Relaxed structures from a DFT study of interstitial H near the interface of amorphous Al2O3 on amorphous InGaZn4O7

They can include metastable forms and reference structures, such as a clean host or a free molecule. Learned potentials proposed many of the starting structures, and made any amorphous part.

A periodic cell (Al52Ga11HIn11O155Zn44, charge +1), relaxed in r2SCAN:
274
Lattice="11 0 0 0 11 0 0 0 25.5228" pbc="T T T"
Al 3.624 1.344 0.017
Zn 3.529 4.347 0.036
Zn 0.567 1.33 0.191
O 5.481 3.837 0.177
O 8.589 7.754 0.194
Al 10.694 4.554 0.335
Zn 2.258 6.966 0.394
Zn 5.108 8.638 0.41
Ga 6.654 0.496 0.522
Zn 10.538 7.878 0.451
O 7.03 9.729 0.586
In 7.599 5.824 0.685
O 3.221 8.838 0.792
Zn 8.62 2.31 1.42
O 2.999 5.574 1.425
O 6.031 7.196 1.45
O 3.928 1.873 1.68
O 10.43 1.554 1.816
O 6.876 1.364 2.127
O 7.757 3.987 2.06
O 10.86 4.447 2.127
O 0.892 7.583 2.093
In 7.762 8.454 2.135
In 5.697 3.185 2.269
Zn 4.468 6.502 2.37
Zn 1.359 5.67 2.567
O 8.713 6.595 2.577
Zn 2.378 8.891 2.62
Zn 10.7 10.89 2.763
Ga 3.057 0.951 3.038
O 9.555 9.35 2.969
O 1.671 10.675 3.017
Zn 0.331 2.76 3.166
O 4.865 4.866 3.317
Zn 10.491 7.661 3.514
In 8.936 4.805 3.644
O 3.814 7.904 3.606
O 6.971 9.601 3.659
O 2.158 2.414 3.81
O 4.4 10.981 3.822
Zn 6.316 0.627 3.866
O 5.5 2.51 4.377
O 1.956 5.459 4.435
Zn 5.289 8.94 4.432
Ga 8.663 10.023 4.615
O 10.194 3.359 4.703
In 3.431 3.829 4.656
O 10.297 0.174 4.78
Zn 5.75 5.732 4.817
O 0.939 8.388 4.835
O 9.952 6.315 5.04
Zn 2.617 7.296 5.046
Zn 1.066 10.345 5.086
O 7.569 4.998 5.284
O 7.694 0.456 5.368
O 6.355 7.37 5.547
Zn 4.299 0.491 5.709
In 0.375 4.826 5.725
O 8.914 8.65 5.827
Zn 9.437 1.579 5.922
Ga 8.127 6.859 5.913
O 4.653 4.647 6.083
O 2.429 0.211 6.165
In 6.459 3.226 6.186
O 5.131 9.76 6.194
O 1.819 3.567 6.624
In 10.767 7.971 6.57
O 3.272 7.749 6.798
Zn 6.682 10.802 6.928
O 5.41 1.457 7.021
Zn 1.516 1.633 6.986
O 8.215 2.475 7.18
Zn 5.344 8.153 7.222
O 0.573 6.166 7.404
Zn 2.78 9.598 7.411
O 10.713 1.487 7.601
O 0.769 9.441 7.564
O 8.707 6.859 7.74
Zn 4.696 5.134 7.942
O 6.253 4.047 8.221
Zn 2.343 6.808 8.164
Ga 1.962 3.838 8.472
O 5.586 6.774 8.521
O 6.809 9.654 8.476
Zn 4.26 1.193 8.55
Zn 9.711 2.869 8.574
Zn 0.024 10.845 8.632
O 2.574 2.13 8.841
Zn 7.025 2.368 8.812
Zn 7.294 5.633 8.852
Zn 10.204 5.732 8.861
O 3.85 10.318 8.882
O 3.104 5.137 9.056
In 8.385 8.493 9.173
O 0.391 4.019 9.389
O 8.788 4.483 9.392
O 9.512 10.163 9.747
O 2.373 7.738 9.801
O 5.693 1.434 9.931
Zn 5.732 10.272 10.084
O 8.587 2.07 10.152
O 10.356 7.157 10.183
O 1.154 10.987 10.251
O 7.508 7.083 10.44
Zn 5.522 7.311 10.37
In 2.846 9.631 10.636
Ga 8.561 0.388 10.877
In 2.148 1.721 10.901
Ga 1.012 7.314 10.912
Zn 3.494 5.16 11.045
Ga 8.402 3.736 11.148
O 4.763 8.881 11.192
Zn 0.287 4.445 11.319
Ga 5.375 2.525 11.368
O 6.58 3.941 11.378
Zn 10.789 9.997 11.396
O 7.154 10.434 11.429
O 3.665 3.252 11.462
O 3.506 0.36 11.727
Zn 8.935 6.923 11.782
O 1.673 5.8 11.912
O 4.879 6.176 11.926
O 9.557 4.989 11.954
O 1.167 8.787 11.994
O 0.665 2.657 12.074
O 9.791 0.407 12.272
O 9.368 8.635 12.641
Zn 6.409 5.354 12.774
Zn 4.736 7.932 12.921
O 8.45 2.715 12.965
O 5.582 1.706 13.132
Ga 10.162 2.003 13.091
Zn 7.72 9.588 13.073
Al 4.057 0.646 13.346
Al 2.044 6.208 13.666
O 7.912 6.27 13.657
Zn 10.966 8.603 13.678
Zn 1.61 3.08 13.799
O 3.019 7.654 13.808
O 3.034 1.839 14.049
Ga 7.059 2.441 14.137
Zn 4.277 3.347 14.071
Zn 9.495 5.264 14.068
O 6.239 8.385 14.091
O 10.762 3.902 14.275
O 2.692 4.675 14.32
O 0.474 6.78 14.347
O 4.161 10.14 14.284
O 6.117 4.119 14.355
O 1.154 9.845 14.631
O 7.144 10.667 14.62
O 10.876 1.522 14.723
Al 2.76 9.09 14.82
Al 7.428 7.375 14.992
Al 5.679 9.823 15.261
Al 0.31 0.062 15.576
O 7.773 1.9 15.78
Al 10.863 3.024 15.779
O 8.777 8.114 15.804
Al 8.072 0.171 15.995
O 9.697 10.503 16.011
O 4.53 3.229 16.15
Al 5.824 4.807 16.081
Al 0.108 6.667 16.076
O 1.599 3.093 16.241
Al 2.92 4.353 16.243
O 4.208 5.684 16.174
O 6.679 6.41 16.238
O 9.714 5.667 16.251
O 3.018 8.684 16.454
O 5.309 0.204 16.559
O 1.498 5.707 16.652
O 6.138 8.886 16.709
O 7.302 4.181 16.98
O 0.266 8.189 17.024
Al 9.669 9.007 16.968
O 0.887 0.575 17.075
Al 4.848 1.798 17.15
O 9.845 3.006 17.147
Al 7.962 2.596 17.489
Al 8.492 5.395 17.467
Al 1.692 1.964 17.618
H 1.288 5.432 17.562
Al 3.606 6.243 17.738
O 7.698 10.924 17.731
Al 6.398 7.467 17.819
Al 1.908 8.679 17.767
O 3.331 1.504 18.019
Al 6.034 10.217 17.98
O 3.126 4.547 18.114
O 6.189 2.327 18.221
O 5.11 6.478 18.582
O 7.785 6.616 18.558
O 2.49 7.249 18.62
O 9.508 9.438 18.685
O 2.182 10.03 18.849
O 8.841 1.887 18.974
O 1.097 2.908 18.973
Al 10.222 3.104 19.031
O 9.191 4.599 19.005
O 6.006 8.794 19.112
Al 8.942 0.13 19.214
Al 3.351 0.275 19.292
O 5.11 0.1 19.355
Al 2.559 4.092 19.736
Al 5.807 3.047 19.76
O 1.14 5.344 20.019
O 6.53 4.631 20.105
Al 8.228 5.616 20.123
Al 10.01 8.49 20.065
O 4.025 3.02 20.212
Al 5.274 5.856 20.22
O 0.738 8.404 20.16
O 10.685 0.271 20.278
Al 2.011 7.008 20.341
Al 1.17 10.15 20.44
O 9.391 6.959 20.47
Al 5.076 8.59 20.601
O 7.802 10.809 20.562
O 3.616 5.52 20.672
O 2.478 0.375 20.819
Al 6.145 0.28 20.874
O 10.465 3.089 20.905
O 3.343 8.296 20.988
O 6.028 2.012 21.181
O 5.904 7.128 21.258
Al 0.48 4.451 21.381
Al 10.733 1.488 21.637
O 9.522 9.162 21.645
O 5.34 9.934 21.685
Al 4.425 2.544 21.91
O 2.107 3.819 21.926
O 8.372 5.541 22.014
O 1.84 6.637 22.138
Al 9.041 7.286 22.197
Al 8.453 10.49 22.236
O 0.968 10.042 22.386
O 9.25 1.148 22.53
Al 3.279 5.311 22.514
Al 2.363 0.296 22.6
O 4.011 1.089 22.793
O 4.725 4.045 22.837
Al 2.996 8.044 22.768
O 1.085 1.628 22.875
O 6.87 0.282 23.025
O 10.762 4.827 22.964
Al 5.996 7.2 23.142
O 7.661 7.907 23.055
O 4.224 6.79 23.181
Al 8.933 4.582 23.348
O 10.451 7.482 23.287
O 7.542 3.368 23.415
Al 10.643 9.291 23.4
Al 5.098 10.52 23.411
O 3.28 9.809 23.497
Al 7.908 1.651 23.562
Al 1.627 3.251 23.708
Al 0.827 6.343 23.667
O 9.004 9.945 23.904
Al 6.039 4.197 24.044
O 2.264 5.043 24.053
O 5.769 8.839 24.123
O 1.957 7.834 24.242
O 6.55 5.853 24.253
Al 7.737 8.891 24.573
O 3.014 2.71 24.694
Al 2.138 9.549 25.015
O 5.057 0.387 25.104
O 0.394 3.141 25.069
O 9.079 4.722 25.132
O 0.319 9.509 25.114
O 8.027 1.47 25.288
O 0.362 6.121 25.436
O 2.179 0.313 25.462

A periodic cell (Al52Ga11HIn11O155Zn44, charge +1), relaxed in r2SCAN:
274
Lattice="11 0 0 0 11 0 0 0 25.5228" pbc="T T T"
Al 3.611 1.349 0.05
Zn 3.541 4.371 0.051
Zn 0.548 1.323 0.214
O 5.492 3.864 0.175
O 8.565 7.759 0.184
Al 10.676 4.566 0.348
Zn 2.249 6.961 0.381
Zn 10.518 7.897 0.449
Zn 5.088 8.639 0.397
Ga 6.641 0.502 0.514
O 7.003 9.733 0.588
In 7.57 5.822 0.676
O 3.203 8.836 0.794
Zn 8.617 2.306 1.426
O 2.988 5.589 1.443
O 6.015 7.2 1.44
O 3.939 1.876 1.707
O 10.421 1.553 1.844
O 6.869 1.367 2.123
O 7.756 3.982 2.069
O 10.847 4.46 2.141
O 0.872 7.597 2.091
In 7.748 8.456 2.132
In 5.697 3.189 2.272
Zn 4.462 6.512 2.377
Zn 1.345 5.691 2.576
O 8.698 6.601 2.573
Zn 2.361 8.891 2.631
Zn 10.72 10.894 2.807
O 9.543 9.363 2.972
Ga 3.052 0.948 3.058
O 1.675 10.675 3.052
Zn 0.335 2.772 3.173
O 4.882 4.873 3.321
Zn 10.485 7.676 3.524
In 8.946 4.814 3.641
O 3.804 7.904 3.615
O 6.957 9.581 3.672
Zn 6.328 0.605 3.842
O 2.159 2.424 3.821
O 4.413 10.973 3.814
O 5.465 2.495 4.401
O 1.954 5.458 4.442
Zn 5.25 8.972 4.443
Ga 8.661 10.015 4.619
O 10.207 3.368 4.718
In 3.438 3.844 4.651
O 10.301 0.165 4.808
Zn 5.75 5.765 4.823
O 0.945 8.382 4.832
O 9.954 6.314 5.043
Zn 2.619 7.291 5.063
Zn 1.064 10.335 5.194
O 7.567 5.01 5.276
O 7.678 0.442 5.361
O 6.373 7.391 5.57
Zn 4.346 0.582 5.679
In 0.384 4.835 5.746
O 8.934 8.65 5.832
Zn 9.443 1.578 5.91
Ga 8.147 6.864 5.918
O 4.654 4.671 6.081
O 2.488 0.279 6.162
In 6.464 3.252 6.171
O 5.051 9.777 6.218
In 10.786 7.987 6.585
O 1.841 3.587 6.667
O 3.303 7.723 6.808
Zn 6.662 10.788 6.913
Zn 1.52 1.667 6.956
O 5.436 1.469 7.066
O 8.219 2.477 7.143
Zn 5.4 8.153 7.234
O 0.589 6.192 7.412
O 0.839 9.525 7.441
Zn 2.91 9.617 7.355
O 10.737 1.496 7.598
O 8.721 6.866 7.746
Zn 4.689 5.136 7.946
O 6.248 4.043 8.211
Zn 2.365 6.813 8.184
O 6.789 9.585 8.419
Zn 9.717 2.877 8.523
Ga 1.97 3.831 8.521
O 5.596 6.763 8.543
Zn 4.237 1.205 8.569
Zn 0.105 10.849 8.627
Zn 6.988 2.339 8.756
Zn 7.298 5.637 8.821
Zn 10.23 5.744 8.886
O 3.868 10.32 8.923
O 2.598 2.155 8.969
O 3.12 5.133 9.099
In 8.377 8.479 9.196
O 8.793 4.478 9.313
O 0.387 4.049 9.392
O 9.549 10.146 9.665
O 2.352 7.761 9.805
O 5.706 1.391 9.933
Zn 5.694 10.214 10.035
O 8.564 2.054 10.085
O 10.37 7.172 10.207
O 1.161 10.991 10.288
Zn 5.547 7.304 10.391
O 7.532 7.051 10.462
Ga 8.53 0.348 10.742
In 2.849 9.632 10.677
Ga 1.026 7.312 10.946
In 2.156 1.712 11.026
Ga 8.429 3.724 11.038
Zn 3.505 5.154 11.072
O 4.756 8.85 11.235
O 7.199 10.276 11.289
Ga 5.447 2.446 11.396
O 6.628 3.883 11.371
Zn 0.366 4.405 11.354
Zn 10.771 10.012 11.407
O 3.773 3.26 11.636
O 3.504 0.332 11.825
Zn 8.979 6.918 11.804
O 9.582 4.948 11.852
O 1.69 5.798 11.931
O 4.914 6.152 11.927
O 1.184 8.811 12.003
O 0.663 2.66 12.107
O 9.652 0.387 12.199
Zn 6.432 5.315 12.74
O 9.419 8.621 12.685
Zn 4.777 7.882 12.961
Zn 7.795 9.633 13.02
O 5.69 1.569 13.106
Ga 10.178 1.915 13.081
O 8.523 2.807 13.063
Al 4.122 0.577 13.438
O 7.965 6.167 13.636
Al 1.989 6.134 13.725
Zn 0.067 8.614 13.676
Zn 4.164 3.457 13.767
Zn 9.318 4.818 13.84
O 3.053 7.542 13.835
Ga 7.049 2.426 14.141
O 6.354 8.326 14.112
O 3.199 1.814 14.177
Zn 1.496 2.727 14.229
O 6.068 4.078 14.3
O 0.438 6.789 14.345
O 0.211 1.207 14.352
O 10.779 3.853 14.445
O 2.648 4.611 14.355
O 4.21 10.019 14.369
O 7.21 10.653 14.605
O 1.268 9.662 14.835
Al 2.853 8.896 14.936
Al 7.565 7.292 14.971
Al 5.791 9.773 15.253
Al 0.37 0.016 15.552
O 7.802 1.922 15.783
O 9.071 7.901 15.801
O 9.703 10.475 15.938
Al 8.114 0.215 15.979
Al 5.819 4.76 16.04
Al 10.728 6.834 15.974
O 4.259 5.711 16.06
O 4.602 3.244 16.205
Al 10.919 4.06 16.188
Al 3.066 4.285 16.215
O 1.611 3.162 16.27
O 9.624 5.467 16.269
O 6.802 6.371 16.261
O 5.339 0.171 16.558
O 1.02 5.619 16.611
O 3.096 8.275 16.567
O 6.32 8.892 16.707
O 7.246 4.13 16.994
Al 9.696 9.069 16.998
O 0.874 0.504 17.087
O 0.245 8.212 17.07
Al 4.855 1.778 17.15
O 9.959 3.027 17.218
Al 7.996 2.593 17.509
Al 8.34 5.404 17.477
Al 3.583 6.492 17.52
Al 1.604 1.958 17.561
H 1.181 5.677 17.57
O 7.747 10.957 17.715
Al 6.402 7.501 17.846
Al 1.849 8.613 17.818
O 3.286 1.502 17.953
O 3.06 4.74 17.977
Al 6.081 10.257 17.99
O 6.199 2.281 18.245
O 5.041 6.566 18.511
O 7.75 6.645 18.6
O 2.37 7.16 18.628
O 9.471 9.443 18.704
O 2.218 9.992 18.822
O 8.848 1.898 18.995
O 1.122 2.938 18.951
O 9.109 4.593 19.021
Al 10.215 3.127 19.059
O 5.98 8.835 19.101
Al 8.95 0.151 19.243
Al 3.327 0.297 19.248
O 5.087 0.125 19.339
Al 2.524 4.157 19.556
Al 5.768 3.079 19.734
O 3.969 3.092 20.122
O 6.463 4.679 20.069
O 1.113 5.302 20.053
Al 8.189 5.624 20.149
Al 5.201 5.907 20.148
O 0.72 8.403 20.145
Al 9.993 8.49 20.076
O 10.674 0.261 20.271
Al 2.004 6.963 20.356
Al 1.17 10.136 20.426
O 9.365 6.965 20.48
Al 5.038 8.632 20.593
O 7.763 10.837 20.558
O 3.559 5.562 20.651
O 2.45 0.389 20.784
Al 6.105 0.334 20.874
O 10.49 3.064 20.916
O 3.305 8.317 20.982
O 5.935 2.06 21.169
O 5.857 7.153 21.221
Al 0.53 4.389 21.423
O 9.501 9.177 21.646
Al 10.727 1.462 21.651
O 5.301 9.973 21.676
Al 4.299 2.609 21.86
O 2.148 3.781 22.021
O 8.35 5.544 22.028
O 1.815 6.635 22.151
Al 9.02 7.289 22.204
Al 8.411 10.494 22.233
O 0.953 10.044 22.365
O 9.229 1.144 22.524
Al 3.266 5.324 22.526
Al 2.344 0.307 22.578
O 3.962 1.13 22.766
O 4.704 4.075 22.822
Al 2.964 8.064 22.765
O 1.062 1.615 22.905
O 6.839 0.312 23.011
O 10.76 4.816 22.973
O 7.63 7.925 23.034
Al 5.967 7.214 23.117
O 4.199 6.817 23.172
O 10.428 7.491 23.29
O 7.533 3.376 23.41
Al 8.93 4.581 23.351
Al 10.617 9.305 23.39
Al 5.067 10.554 23.402
O 3.253 9.838 23.499
Al 7.894 1.659 23.561
Al 0.805 6.35 23.676
Al 1.628 3.251 23.76
O 8.969 9.952 23.899
Al 6.024 4.209 24.02
O 2.26 5.074 24.093
O 5.747 8.862 24.111
O 6.524 5.87 24.234
O 1.932 7.856 24.242
Al 7.705 8.893 24.567
O 3.011 2.723 24.741
Al 2.118 9.565 25.026
O 5.041 0.412 25.094
O 0.382 3.144 25.101
O 9.064 4.727 25.135
O 0.295 9.536 25.102
O 8.019 1.474 25.287
O 0.337 6.135 25.442
O 2.169 0.316 25.519

A periodic cell (Al52Ga11HIn11O155Zn44, charge -1), relaxed in r2SCAN:
274
Lattice="11 0 0 0 11 0 0 0 25.5228" pbc="T T T"
Al 3.616 1.34 0.056
Zn 3.546 4.384 0.057
Zn 0.551 1.32 0.219
O 5.506 3.897 0.19
O 8.549 7.736 0.183
Al 10.679 4.565 0.356
Zn 2.235 6.962 0.392
Zn 5.074 8.624 0.399
Ga 6.643 0.494 0.529
Zn 10.505 7.894 0.461
O 7.005 9.725 0.592
In 7.551 5.807 0.689
O 3.193 8.831 0.804
Zn 8.605 2.309 1.44
O 5.993 7.191 1.449
O 2.971 5.591 1.454
O 3.934 1.874 1.712
O 10.411 1.557 1.84
O 6.858 1.369 2.131
O 7.744 3.982 2.087
O 10.839 4.464 2.146
O 0.847 7.602 2.113
In 7.734 8.447 2.134
In 5.681 3.198 2.291
Zn 4.435 6.521 2.401
Zn 1.327 5.701 2.597
O 8.671 6.595 2.578
Zn 2.338 8.905 2.641
Zn 10.713 10.895 2.812
O 9.523 9.371 2.952
O 1.655 10.686 3.019
Ga 3.024 0.958 3.062
Zn 0.31 2.776 3.183
O 4.846 4.881 3.336
Zn 10.462 7.695 3.566
O 3.769 7.915 3.631
O 6.927 9.6 3.643
In 8.923 4.822 3.667
O 2.142 2.443 3.807
O 4.379 10.992 3.828
Zn 6.281 0.637 3.865
O 5.479 2.525 4.386
Zn 5.246 8.962 4.443
O 1.928 5.475 4.459
Ga 8.616 10.037 4.595
O 10.181 3.368 4.721
In 3.398 3.851 4.688
O 10.251 0.182 4.793
Zn 5.717 5.757 4.844
O 0.883 8.376 4.882
O 9.935 6.295 5.052
Zn 2.572 7.318 5.087
O 7.542 5.029 5.296
Zn 0.947 10.315 5.293
O 7.647 0.459 5.356
O 6.326 7.397 5.564
Zn 4.267 0.531 5.71
In 0.359 4.832 5.771
O 8.9 8.64 5.754
Zn 9.418 1.593 5.93
Ga 8.096 6.878 5.934
O 4.626 4.674 6.101
O 2.411 0.258 6.167
In 6.436 3.243 6.192
O 5.073 9.785 6.194
In 10.695 7.947 6.648
O 1.83 3.598 6.658
O 3.246 7.768 6.831
Zn 6.629 10.847 6.928
O 5.361 1.487 7.028
Zn 1.527 1.665 7.05
O 8.183 2.472 7.159
Zn 5.347 8.199 7.249
O 0.566 6.173 7.446
O 0.72 9.552 7.429
Zn 2.788 9.627 7.408
O 10.7 1.518 7.594
O 8.765 6.962 7.74
Zn 4.686 5.15 7.978
O 6.25 4.071 8.197
Zn 2.338 6.816 8.214
O 6.74 9.652 8.436
Ga 1.982 3.859 8.528
O 5.61 6.79 8.512
Zn 4.234 1.228 8.595
Zn 9.71 2.895 8.566
Zn 0.027 10.878 8.657
Zn 7.008 2.406 8.826
O 2.539 2.13 8.873
Zn 7.288 5.626 8.924
O 3.822 10.338 8.889
Zn 10.24 5.742 8.976
O 3.112 5.17 9.098
In 8.325 8.556 9.201
O 8.802 4.489 9.349
O 0.413 4.035 9.438
O 9.514 10.179 9.71
O 2.319 7.786 9.82
O 5.697 1.431 9.931
O 8.572 2.07 10.092
Zn 5.691 10.308 10.091
O 1.129 0.015 10.273
O 10.412 7.181 10.263
Zn 5.485 7.359 10.343
O 7.508 7.096 10.437
In 2.819 9.66 10.661
Ga 8.557 0.407 10.853
In 2.11 1.753 10.998
Ga 1.064 7.309 11.047
Ga 8.405 3.681 11.17
O 6.582 3.998 11.201
Zn 3.464 5.15 11.192
O 4.748 8.912 11.209
O 7.211 10.316 11.328
Ga 5.402 2.557 11.381
O 3.676 3.238 11.388
Zn 0.396 4.428 11.406
Zn 10.781 10.043 11.48
O 3.482 0.355 11.742
Zn 8.975 7.014 11.758
O 9.591 4.967 11.852
O 4.901 6.234 11.868
O 1.7 5.818 12.035
O 1.202 8.84 12.053
O 9.744 0.474 12.237
O 0.663 2.69 12.187
Zn 6.495 5.448 12.621
O 9.435 8.72 12.66
O 8.328 2.659 12.907
Zn 4.752 7.926 12.946
O 5.634 1.654 13.034
Zn 7.752 9.642 13.059
Ga 10.071 2.051 13.211
Al 4.152 0.59 13.331
O 8.033 6.379 13.56
Zn 0.024 8.574 13.726
Zn 9.614 5.339 13.81
O 3.051 7.552 13.88
Al 2.046 6.095 13.98
Zn 1.54 2.683 14.123
O 6.223 4.313 14.12
O 6.33 8.391 14.079
O 3.174 1.714 14.153
Zn 4.326 3.317 14.208
O 2.643 4.426 14.231
Ga 6.986 2.464 14.27
O 0.288 6.659 14.295
O 4.24 10.045 14.267
O 10.372 3.745 14.397
O 0.15 1.296 14.455
O 7.194 10.688 14.642
O 1.249 9.664 14.8
Al 2.88 8.987 14.898
Al 7.534 7.371 14.977
Al 5.763 9.802 15.278
Al 0.386 0.021 15.56
O 8.112 1.888 15.746
O 5.64 2.713 15.661
Al 6.069 4.71 15.921
O 9.009 7.817 15.872
Al 8.194 0.177 15.979
O 9.76 10.382 15.974
Al 10.624 3.722 16.106
O 4.384 5.279 16.122
O 1.964 6.048 16.072
Al 0.305 6.673 16.114
H 3.566 2.887 16.236
Al 2.786 4.348 16.18
O 6.694 6.402 16.15
O 1.311 3.27 16.282
O 3.242 8.524 16.533
O 5.252 0.081 16.599
O 10.183 5.42 16.643
O 6.405 8.882 16.681
O 7.534 4.187 16.931
Al 4.824 1.802 16.961
Al 9.758 8.927 16.978
O 0.969 0.549 17.051
O 0.379 8.18 17.073
O 9.836 2.891 17.36
Al 1.666 2.018 17.548
Al 7.964 2.511 17.502
Al 3.513 6.28 17.456
Al 8.672 5.326 17.63
O 7.729 0.008 17.724
Al 6.405 7.401 17.743
Al 2.015 8.647 17.782
O 3.329 1.518 17.997
O 2.966 4.622 18.004
Al 6.072 10.208 17.972
O 6.133 2.374 18.166
O 5.027 6.474 18.428
O 7.78 6.558 18.536
O 2.47 7.183 18.608
O 9.495 9.42 18.676
O 2.235 10 18.855
O 1.096 2.866 19.004
O 8.745 1.882 19.144
O 5.956 8.761 19.054
Al 8.921 0.122 19.239
Al 10.188 3.035 19.164
O 9.204 4.578 19.2
Al 3.361 0.307 19.258
O 5.12 0.083 19.367
Al 2.472 4.104 19.582
Al 5.742 3.062 19.71
O 6.452 4.662 20.082
O 1.106 5.291 20.088
Al 5.183 5.896 20.088
Al 10.006 8.505 20.084
O 3.958 3.076 20.171
Al 8.145 5.625 20.182
O 0.729 8.377 20.178
O 10.691 0.231 20.285
Al 2.023 6.944 20.323
Al 1.203 10.115 20.424
O 9.275 7.02 20.478
Al 5.044 8.62 20.566
O 7.769 10.753 20.581
O 3.559 5.556 20.654
O 2.479 0.375 20.809
Al 6.122 0.3 20.873
O 10.506 3.013 21.001
O 3.316 8.317 20.988
O 5.958 2.035 21.15
O 5.856 7.126 21.193
Al 0.515 4.381 21.446
Al 10.754 1.403 21.69
O 9.546 9.181 21.681
O 5.326 9.937 21.691
Al 4.345 2.583 21.872
O 2.132 3.782 22.045
O 8.356 5.552 22.054
O 1.827 6.633 22.154
Al 9.02 7.297 22.211
Al 8.412 10.462 22.256
O 0.969 10.042 22.389
Al 3.266 5.316 22.514
Al 2.368 0.292 22.592
O 9.242 1.105 22.552
O 3.992 1.115 22.79
O 4.71 4.057 22.837
Al 2.969 8.051 22.757
O 1.088 1.592 22.947
O 6.844 0.3 23.029
O 10.756 4.826 22.995
O 7.62 7.949 23.011
Al 5.969 7.206 23.09
O 4.207 6.807 23.171
O 10.427 7.48 23.304
O 7.542 3.366 23.418
Al 8.935 4.581 23.367
Al 10.621 9.296 23.392
Al 5.079 10.538 23.408
O 3.268 9.825 23.51
Al 7.904 1.646 23.57
Al 0.814 6.348 23.677
Al 1.646 3.243 23.771
O 8.969 9.93 23.928
Al 6.032 4.211 24.023
O 2.272 5.074 24.104
O 5.749 8.844 24.125
O 6.539 5.872 24.221
O 1.938 7.85 24.245
Al 7.693 8.879 24.574
O 3.029 2.724 24.756
Al 2.118 9.558 25.024
O 5.044 0.396 25.111
O 0.396 3.147 25.111
O 0.296 9.523 25.112
O 9.061 4.715 25.154
O 8.017 1.471 25.298
O 0.337 6.136 25.449
O 2.172 0.312 25.513
